Relaxed point defects in BaZrO3 (R-3)

Each is one defect in a periodic cell, named by the atoms that it adds and removes. Nearby atoms may have rearranged, and its site needn't be the most stable one. Unless it was free, the lattice is the bulk crystal's, which may come from another functional.

One O vacancy (Ba14O41Zr14), relaxed in r2SCAN:
69
Lattice="2.8837 8.3245 -5.6898 -5.7674 6.6596 5.6898 8.651 1.6649 5.6898" pbc="T T T"
Zr 2.871 8.299 -3.038
O 1.621 3.759 -1.616
O 2.537 6.736 -1.598
O 1.711 9.475 -1.621
O 7.48 9.548 -1.632
O -0.456 11.692 -1.618
Ba 5.708 6.615 -0.615
Ba 0.06 6.658 -0.644
Ba 2.861 11.605 -0.645
Ba 8.615 8.313 0.617
Ba 0.028 3.331 0.652
Ba 2.879 8.332 0.68
Ba 0.041 13.363 0.655
O 3.255 3.314 1.556
O 1.142 5.471 1.625
O -1.641 6.263 1.638
O 4.133 6.271 1.636
O 0.458 8.27 1.622
O 6.223 8.263 1.632
O -1.745 10.427 1.643
O 4.025 10.45 1.634
O 9.786 10.444 1.612
O 1.243 11.265 1.635
O 7.007 11.276 1.643
O -2.404 13.248 1.62
O 3.333 13.276 1.634
O 1.267 1.241 1.661
O 6.908 5.415 1.656
Zr -2.881 4.976 2.69
Zr 2.868 5.012 2.68
Zr 8.65 4.999 2.691
Zr -0.003 9.986 2.684
Zr 5.755 9.991 2.682
Zr 2.882 14.998 2.687
Zr 2.924 1.707 2.963
Zr -0.013 6.659 3.008
Zr 5.764 6.659 3.023
Zr 8.65 11.636 3.01
Zr -2.873 11.652 3.006
Zr 2.869 11.666 3.016
O 2.42 3.387 4.042
O 7.398 10.345 4.049
O 8.193 3.39 4.077
O -1.246 5.371 4.058
O 4.514 5.376 4.055
O -4.04 6.188 4.077
O 1.728 6.224 4.053
O 7.5 6.23 4.067
O -0.487 8.378 4.056
O 5.254 8.386 4.052
O 1.626 10.376 4.06
O -1.158 11.176 4.067
O 4.613 11.232 4.052
O 2.354 13.386 4.051
O 4.502 15.374 4.064
Ba -2.907 8.336 5.016
Ba 5.779 3.339 5.071
Ba 2.87 8.331 5.075
Ba 5.791 13.336 5.063
Ba 2.854 4.984 6.32
Ba -0.046 9.96 6.339
Ba 5.79 9.975 6.308
O 6.27 4.927 7.335
O 4.029 7.079 7.342
O -1.673 7.212 7.269
O 1.267 7.948 7.334
O 4.121 12.952 7.337
O 3.402 9.93 7.352
Zr 2.892 8.322 8.709
